Relaxed structures from a DFT study of one Mo atom on free-standing graphene with a divacancy whose 4 rim atoms each carry one H

They can include metastable forms and reference structures, such as a clean host or a free molecule. Learned potentials proposed many of the starting structures, and made any amorphous part.

A slab (C70H4Mo), relaxed in r2SCAN+rVV10:
75
Lattice="14.7285 0 0 -7.3642 12.7552 0 0 0 14" pbc="T T F"
H 5.769 12.7 5.042
H -6.63 11.714 5.54
C 5.468 12.377 6.042
H -0.281 0.979 6.224
C 8.027 10.872 6.242
C 6.768 10.207 6.366
C 5.538 10.947 6.365
C 11.651 0.353 6.563
C -5.473 10.225 6.574
C 8.007 8.123 6.749
C 6.773 8.821 6.691
C 9.246 8.827 6.719
C 4.314 10.262 6.705
C 3.085 12.405 6.735
C 11.698 1.754 6.763
C -4.297 10.977 6.801
C 3.089 10.972 6.754
C 9.221 0.352 6.874
C 9.232 1.765 6.894
C 10.468 2.465 6.872
C 12.94 2.471 6.905
C 10.468 3.885 6.934
C 9.239 6.007 6.926
C 8.007 6.718 6.889
C 10.466 6.714 6.922
C -4.261 8.131 6.861
C 5.55 8.136 6.854
C -3.048 8.855 6.891
C 4.323 8.86 6.861
C -3.064 10.276 6.888
C 1.866 10.278 6.888
C 0.628 10.985 6.928
C 0.623 12.4 6.929
C 4.272 0.352 7.024
C 6.754 0.35 6.975
C 6.769 1.77 7.006
C 8 2.474 6.966
C -1.801 3.885 6.983
C 8.005 3.889 6.982
C 6.779 4.598 7.023
C 9.238 4.593 6.955
C 11.694 4.595 6.953
C -3.036 6.011 6.964
C 6.778 6.016 6.969
C -1.814 6.735 6.994
C 5.552 6.727 6.978
C -1.817 8.15 6.961
C 0.636 8.157 7.019
C 3.095 8.158 6.981
C -0.593 8.861 6.98
C 1.867 8.862 6.968
C -0.6 10.281 6.959
C -1.834 10.986 6.951
C -4.351 12.411 6.982
C -1.849 12.401 6.974
C -0.537 1.803 7.096
C 4.308 1.77 7.109
C 5.543 2.477 7.077
C 5.55 3.894 7.085
C -0.585 4.619 7.086
C 4.325 4.612 7.124
C -0.588 6.032 7.064
C 1.874 6.043 7.122
C 4.324 6.027 7.072
C 0.64 6.744 7.08
C 3.101 6.744 7.072
C 1.785 0.371 7.167
C 1.866 1.788 7.217
C 0.66 2.539 7.203
C 3.096 2.49 7.177
C 0.651 3.935 7.17
C 3.099 3.911 7.176
C 1.88 4.633 7.177
Mo 7.085 12.467 7.403
H 14.292 0.387 8.958

A slab (C70H4Mo, net moment 4 μB), relaxed in r2SCAN+rVV10:
75
Lattice="14.7285 0 0 -7.3642 12.7552 0 0 0 14" pbc="T T F"
H -6.703 11.91 5.129
H 13.729 0.127 5.178
C 8.002 10.871 5.405
C 5.471 12.339 5.435
C 6.777 10.221 5.462
C 5.517 10.95 5.47
C 6.767 8.818 5.673
C -5.513 10.25 5.731
C 4.306 10.24 5.679
C 11.689 0.318 5.756
C 5.541 8.116 5.766
C 7.999 8.12 5.767
C 4.31 8.826 5.769
C 9.224 8.829 5.812
C 3.086 10.957 5.78
C 3.089 12.373 5.827
C 9.23 0.331 5.918
C 9.239 1.747 5.931
C 6.777 5.998 5.891
C 9.23 5.998 5.926
C 5.546 6.707 5.873
C 8.002 6.703 5.858
C 10.455 6.712 5.949
C -4.277 8.128 5.918
C 3.088 8.126 5.883
C -3.056 8.843 5.944
C 1.858 8.838 5.91
C 1.855 10.251 5.873
C 0.631 10.963 5.936
C 0.637 12.381 5.946
C 6.776 0.337 5.99
C 11.708 1.744 5.99
C 6.781 1.753 5.999
C 8.012 2.457 5.959
C 10.476 2.453 5.968
C 5.553 3.879 6.025
C 8.008 3.875 5.956
C 10.463 3.873 6.005
C 6.781 4.584 5.955
C 9.234 4.582 5.961
C 11.683 4.59 6.047
C -3.047 6.008 6.011
C 4.32 6.004 5.965
C -1.823 6.719 6.037
C 3.092 6.712 5.972
C -1.828 8.136 5.988
C 0.63 8.133 5.985
C -0.597 8.843 5.986
C -3.068 10.27 5.975
C -0.601 10.259 5.977
C -4.294 10.977 5.974
C -1.828 10.971 6.008
C -1.819 12.387 6.025
C 4.326 0.344 6.129
C 5.556 2.465 6.063
C 4.326 4.59 6.053
C -0.592 6.011 6.116
C 1.865 6.009 6.073
C 0.635 6.718 6.062
C 4.328 1.761 6.166
C -1.823 3.887 6.191
C 3.104 3.89 6.176
C -0.588 4.6 6.237
C 1.874 4.601 6.189
C -4.275 12.396 6.22
C 3.11 2.48 6.272
C 12.905 2.466 6.278
C 0.652 3.896 6.321
C 1.897 1.772 6.507
C 1.948 0.379 6.565
C 0.655 2.5 6.554
C -0.605 1.859 6.755
H 14.122 0.79 6.897
H -6.299 12.594 6.858
Mo -1.151 2.572 8.871

A slab (C70H4Mo), relaxed in r2SCAN+rVV10:
75
Lattice="14.7285 0 0 -7.3642 12.7552 0 0 0 14" pbc="T T F"
H -6.604 11.691 5.105
H 13.433 0.132 5.175
C 8.018 10.936 5.895
C 5.497 12.403 5.977
C 6.755 10.247 6.058
C 5.513 10.959 6.078
C 6.766 8.848 6.337
C -5.485 10.268 6.283
C 11.672 0.363 6.395
C 8.001 8.146 6.399
C 9.236 8.858 6.403
C 4.304 10.267 6.363
C 8.004 6.738 6.53
C -4.271 8.152 6.543
C 5.545 8.152 6.475
C 4.313 8.861 6.484
C -4.303 10.999 6.54
C 3.08 10.986 6.457
C 3.086 12.41 6.497
C 9.225 0.36 6.621
C 9.234 1.778 6.641
C 11.702 1.766 6.631
C 9.236 4.609 6.645
C 6.777 6.031 6.6
C 9.235 6.027 6.59
C 5.55 6.739 6.594
C 10.46 6.733 6.594
C -1.823 8.16 6.64
C 3.087 8.158 6.602
C -3.052 8.87 6.582
C 1.86 8.866 6.613
C -3.067 10.291 6.601
C 1.858 10.285 6.569
C 0.626 10.994 6.631
C 6.76 0.364 6.695
C 6.773 1.782 6.714
C 8.005 2.488 6.677
C 10.466 2.479 6.652
C 5.553 3.91 6.749
C 8.007 3.903 6.667
C 10.464 3.898 6.669
C 6.779 4.615 6.676
C 11.693 4.603 6.676
C -3.04 6.022 6.651
C 4.324 6.037 6.689
C -1.818 6.74 6.677
C 0.637 6.745 6.731
C 3.094 6.745 6.687
C 0.632 8.159 6.671
C -0.598 8.868 6.656
C -0.605 10.288 6.655
C -1.835 10.996 6.664
C -1.84 12.416 6.698
C 0.627 12.41 6.652
C 4.29 0.369 6.768
C 4.319 1.786 6.839
C 5.551 2.492 6.773
C 12.928 2.465 6.84
C -1.806 3.888 6.771
C -0.588 4.618 6.832
C 1.877 4.629 6.848
C 4.329 4.625 6.771
C -0.591 6.031 6.751
C 1.869 6.04 6.756
C -4.333 12.43 6.762
C 3.107 2.509 6.933
C 0.65 3.919 6.92
C 3.104 3.923 6.864
C 1.83 0.388 7.034
C 1.887 1.805 7.068
C 0.663 2.529 7.102
C -0.566 1.78 7.21
Mo 7.231 12.376 7.26
H -0.681 1.252 8.228
H 7.062 11.95 8.895

A slab (C70H4Mo), relaxed in r2SCAN+rVV10:
75
Lattice="14.7285 0 0 -7.3642 12.7552 0 0 0 14" pbc="T T F"
H 8.009 11.544 5.452
H 5.986 12.709 5.452
Mo 0.236 0.407 6.477
C 7.961 11.008 6.502
C 5.549 12.4 6.498
C 6.728 10.251 6.609
C 5.51 10.954 6.608
C 11.69 0.364 6.841
C 7.974 8.154 6.847
C 6.741 8.849 6.782
C -5.533 10.307 6.842
C 4.29 10.264 6.782
C 3.072 10.984 6.846
C 7.974 6.741 6.928
C 5.515 8.142 6.872
C 4.29 8.849 6.872
C 9.196 8.888 6.892
C 1.848 10.279 6.927
C 3.095 12.41 6.892
C 6.764 0.357 7.048
C 9.223 0.36 6.982
C 9.212 1.776 6.998
C 7.98 2.484 7.024
C 10.436 2.488 7.032
C 7.976 3.903 7.021
C 6.748 4.61 7.025
C 9.201 4.616 7.018
C 4.291 6.02 7.038
C 6.747 6.026 6.967
C 9.201 6.032 6.984
C 3.065 6.729 7.038
C 5.517 6.727 6.96
C 10.425 6.749 7.002
C 3.064 8.143 6.96
C -4.304 8.169 6.983
C -1.842 8.155 7.025
C 0.615 8.152 7.026
C -3.071 8.868 6.998
C -0.611 8.862 7.021
C 1.842 8.858 6.967
C -3.067 10.284 7.032
C -0.606 10.278 7.017
C 0.62 10.987 6.983
C 0.629 12.405 7
C 6.756 1.774 7.069
C 11.671 1.778 7.065
C 5.523 2.482 7.143
C 5.521 3.9 7.097
C 10.429 3.907 7.055
C 4.293 4.604 7.117
C 11.649 4.622 7.087
C -3.076 6.039 7.05
C -0.616 6.026 7.144
C 1.837 6.022 7.118
C -1.845 6.74 7.07
C 0.613 6.734 7.098
C -4.299 10.998 7.065
C -1.835 10.988 7.054
C -1.826 12.401 7.085
C 4.314 0.347 7.231
C -1.86 3.912 7.232
C 3.068 3.894 7.228
C 1.836 4.606 7.229
C 4.302 1.776 7.265
C 3.076 2.485 7.344
C 12.853 2.513 7.337
C 0.611 3.909 7.344
C -0.616 4.616 7.266
C -4.254 12.389 7.336
C 1.856 1.78 7.635
C 0.61 2.5 7.635
C 1.917 0.334 7.756
C -0.672 1.831 7.753
H 13.915 1.078 8.538
H -6.021 12.592 8.548

A slab (C70H4Mo), relaxed in r2SCAN+rVV10:
75
Lattice="14.7285 0 0 -7.3642 12.7552 0 0 0 14" pbc="T T F"
H 7.881 11.253 5.948
H 5.802 12.452 5.949
H 1.543 0.308 5.975
H -0.506 1.49 5.977
C 1.845 0.444 7.022
C -0.539 1.821 7.023
C 7.906 10.925 6.994
C 5.507 12.311 6.996
C 11.655 0.337 7.334
C 12.902 2.489 7.343
C -5.537 10.262 7.332
C -4.296 12.419 7.341
C 11.678 1.76 7.398
C 1.88 1.865 7.378
C 0.674 2.562 7.379
C 6.691 10.195 7.362
C 5.482 10.892 7.363
C -4.316 10.995 7.396
C 4.276 0.355 7.564
C 10.447 2.472 7.588
C -1.832 3.882 7.566
C 9.197 8.872 7.561
C -3.084 10.284 7.586
C 3.084 12.401 7.563
C 6.746 0.354 7.724
C 9.212 0.354 7.667
C 4.303 1.787 7.661
C 9.217 1.768 7.666
C 3.09 2.519 7.659
C 0.635 3.936 7.659
C 10.442 3.888 7.667
C -0.605 4.62 7.662
C 11.664 4.599 7.667
C -3.067 6.02 7.724
C 10.432 6.735 7.724
C 7.968 8.136 7.661
C -4.3 8.155 7.665
C -1.848 8.154 7.75
C 6.73 8.821 7.658
C -3.079 8.867 7.664
C 4.273 10.239 7.659
C -1.855 10.988 7.665
C 3.06 10.969 7.661
C -1.85 12.402 7.666
C 0.615 12.403 7.725
C 6.757 1.771 7.756
C 5.524 2.48 7.78
C 7.984 2.478 7.752
C 3.079 3.919 7.843
C 7.985 3.894 7.793
C 1.853 4.627 7.843
C 9.211 4.602 7.753
C -0.615 6.025 7.78
C 9.21 6.018 7.758
C -1.846 6.738 7.755
C 7.98 6.731 7.782
C 5.511 8.131 7.846
C 4.285 8.839 7.846
C -0.621 8.863 7.791
C -0.621 10.279 7.751
C 1.839 10.277 7.782
C 0.605 10.986 7.757
C 5.528 3.899 7.876
C 4.306 4.613 7.929
C 6.756 4.603 7.869
C 1.841 6.036 7.929
C 6.753 6.019 7.878
C 0.611 6.738 7.875
C 5.524 6.722 7.932
C 3.058 8.146 7.932
C 0.607 8.154 7.868
C 1.835 8.858 7.877
C 4.297 6.024 7.978
C 3.067 6.734 7.978
Mo 7.352 12.734 8.052

A slab (C70H4Mo, net moment 4 μB), relaxed in r2SCAN+rVV10:
75
Lattice="14.7285 0 0 -7.3642 12.7552 0 0 0 14" pbc="T T F"
H -6.798 11.929 4.517
C 7.916 10.891 4.8
H 13.697 0.155 4.894
C 6.695 10.241 4.896
C 5.442 10.971 4.927
C 5.406 12.354 4.965
C 11.598 0.334 5.144
C 5.457 8.136 5.142
C 4.227 8.846 5.121
C 6.686 8.836 5.075
C -5.6 10.261 5.09
C 4.221 10.26 5.05
C 3.001 10.976 5.122
C 9.141 0.349 5.239
C 5.463 6.728 5.233
C 7.918 6.719 5.23
C 3.004 8.148 5.206
C 7.915 8.136 5.15
C 9.139 8.845 5.18
C 1.773 8.859 5.219
C 1.771 10.27 5.19
C 0.546 10.981 5.243
C 2.999 12.391 5.161
C 6.692 0.353 5.325
C 9.15 1.763 5.278
C 11.608 1.759 5.309
C 7.924 2.473 5.316
C 10.389 2.467 5.309
C 7.923 3.893 5.318
C 10.38 3.892 5.344
C 6.696 4.601 5.315
C 9.151 4.598 5.317
C -3.13 6.027 5.339
C 4.236 6.026 5.297
C 6.693 6.017 5.257
C 9.146 6.015 5.287
C -1.905 6.739 5.337
C 0.55 6.74 5.347
C 3.009 6.735 5.289
C 10.371 6.73 5.297
C -4.36 8.145 5.262
C -1.91 8.155 5.29
C 0.546 8.155 5.278
C -3.138 8.86 5.261
C -0.68 8.861 5.277
C -3.145 10.283 5.282
C -0.681 10.276 5.275
C -4.375 10.99 5.293
C -1.909 10.986 5.313
C 0.55 12.398 5.263
C 6.697 1.769 5.352
C 5.469 2.483 5.419
C -1.901 3.912 5.449
C 5.468 3.899 5.372
C 4.241 4.612 5.376
C 11.601 4.609 5.372
C -0.675 6.035 5.388
C 1.781 6.036 5.37
C -1.898 12.398 5.361
C 4.24 0.352 5.494
C 4.246 1.786 5.521
C 12.833 2.482 5.477
C 3.017 3.917 5.467
C -0.671 4.619 5.475
C 1.788 4.629 5.474
C -4.362 12.396 5.538
C 3.021 2.508 5.575
C 0.564 3.931 5.557
C -0.659 1.903 5.668
C 0.575 2.51 5.706
C 1.813 1.808 5.774
C 1.875 0.403 6.021
H -6.424 12.659 6.229
Mo 3.16 0.199 7.897
H 2.583 0.658 9.483

A slab (C70H4Mo), relaxed in r2SCAN+rVV10:
75
Lattice="14.7285 0 0 -7.3642 12.7552 0 0 0 14" pbc="T T F"
H 13.434 0.128 5.108
H -6.598 11.693 5.16
C 5.466 12.411 5.895
C 7.997 10.963 5.97
C 6.739 10.254 6.075
C 5.501 10.974 6.056
C 11.64 0.385 6.282
C 4.284 10.283 6.337
C 6.745 8.861 6.361
C -5.516 10.29 6.388
C 3.06 11.003 6.4
C 3.058 12.428 6.404
C 9.201 0.378 6.545
C 11.682 1.774 6.54
C 5.523 8.166 6.485
C 7.979 8.161 6.454
C 4.293 8.879 6.477
C 9.21 8.878 6.491
C 1.838 10.302 6.532
C 9.213 1.792 6.583
C 7.983 2.502 6.642
C 10.451 2.49 6.602
C 6.753 6.044 6.615
C 9.214 6.04 6.63
C 10.439 6.748 6.65
C 5.527 6.754 6.604
C 7.983 6.752 6.568
C -4.295 8.17 6.616
C 3.066 8.177 6.598
C -3.072 8.886 6.637
C 1.84 8.885 6.604
C -3.081 10.304 6.646
C -0.621 10.304 6.645
C -4.317 11.017 6.623
C 0.607 11.011 6.591
C 0.606 12.425 6.595
C 6.741 0.379 6.651
C 6.751 1.796 6.678
C 5.528 3.925 6.734
C 7.985 3.916 6.658
C 10.446 3.909 6.665
C 6.755 4.628 6.674
C 9.217 4.621 6.656
C 11.678 4.615 6.698
C -3.06 6.037 6.694
C 4.3 6.053 6.691
C -1.838 6.757 6.714
C 3.071 6.764 6.694
C -1.843 8.177 6.676
C 0.612 8.179 6.68
C -0.618 8.886 6.668
C -1.851 11.012 6.666
C -1.856 12.428 6.674
C 4.275 0.381 6.767
C 4.298 1.8 6.83
C 5.524 2.504 6.753
C 12.937 2.462 6.761
C -1.82 3.901 6.767
C 3.076 3.941 6.85
C -0.608 4.634 6.839
C 4.302 4.64 6.76
C -0.612 6.053 6.775
C 1.847 6.062 6.775
C 0.615 6.765 6.752
C -4.324 12.429 6.832
C 3.075 2.523 6.919
C 0.625 3.946 6.932
C 1.851 4.65 6.867
C -0.573 1.779 7.031
C 1.864 1.839 7.097
C 0.625 2.537 7.064
C 1.829 0.4 7.201
Mo 7.111 12.45 7.256
H 1.431 0.035 8.221
H 6.837 12.084 8.892

A slab (C70H4Mo), relaxed in r2SCAN+rVV10:
75
Lattice="14.7285 0 0 -7.3642 12.7552 0 0 0 14" pbc="T T F"
H 13.384 0.167 5.455
H -6.551 11.681 5.464
C 8.036 10.928 6.25
C 5.447 12.426 6.248
C 6.754 10.26 6.369
C 5.508 10.98 6.369
C 11.618 0.37 6.668
C 7.98 8.144 6.739
C 6.753 8.851 6.659
C -5.489 10.246 6.665
C 4.289 10.275 6.66
C 3.062 10.983 6.739
C 5.529 8.154 6.772
C 9.224 8.847 6.772
C 4.297 8.865 6.772
C 3.05 12.413 6.774
C 9.19 0.358 6.918
C 9.199 1.772 6.949
C 11.663 1.762 6.938
C 6.751 6.026 6.9
C 9.209 6.02 6.933
C 5.527 6.737 6.878
C 7.98 6.734 6.859
C -4.285 8.138 6.917
C 3.071 8.156 6.878
C -3.065 8.853 6.946
C 1.843 8.86 6.9
C 1.841 10.278 6.858
C -4.306 10.982 6.934
C 0.608 10.985 6.931
C 6.736 0.354 6.997
C 6.744 1.773 7.013
C 7.971 2.482 6.983
C 10.432 2.476 6.972
C 5.523 3.902 7.024
C 7.976 3.898 6.979
C 10.435 3.892 7.005
C 4.3 4.616 7.027
C 6.749 4.608 6.97
C 9.206 4.605 6.978
C 11.668 4.591 7.018
C -3.061 6.011 7
C 1.847 6.032 7.028
C 4.3 6.031 6.953
C -1.837 6.728 7.014
C 0.617 6.734 7.025
C 3.073 6.739 6.953
C 10.441 6.721 6.954
C -1.836 8.144 6.981
C 0.616 8.15 6.97
C -0.612 8.856 6.977
C -3.072 10.272 6.967
C -0.615 10.275 6.974
C -1.847 10.983 7.001
C -1.858 12.4 7.014
C 0.6 12.403 6.952
C 4.269 0.35 7.101
C 4.293 1.775 7.142
C 5.517 2.481 7.064
C -1.832 3.872 7.106
C 3.074 3.911 7.113
C -0.609 4.606 7.146
C 1.849 4.618 7.114
C -0.61 6.019 7.066
C 3.074 2.496 7.204
C 12.898 2.453 7.157
C 0.624 3.91 7.207
C -4.325 12.396 7.154
C 1.855 1.806 7.381
C 0.637 2.51 7.381
C 1.816 0.361 7.495
C -0.595 1.752 7.494
Mo 7.13 12.354 7.524
H 1.381 0.056 8.544
H -0.64 1.219 8.546
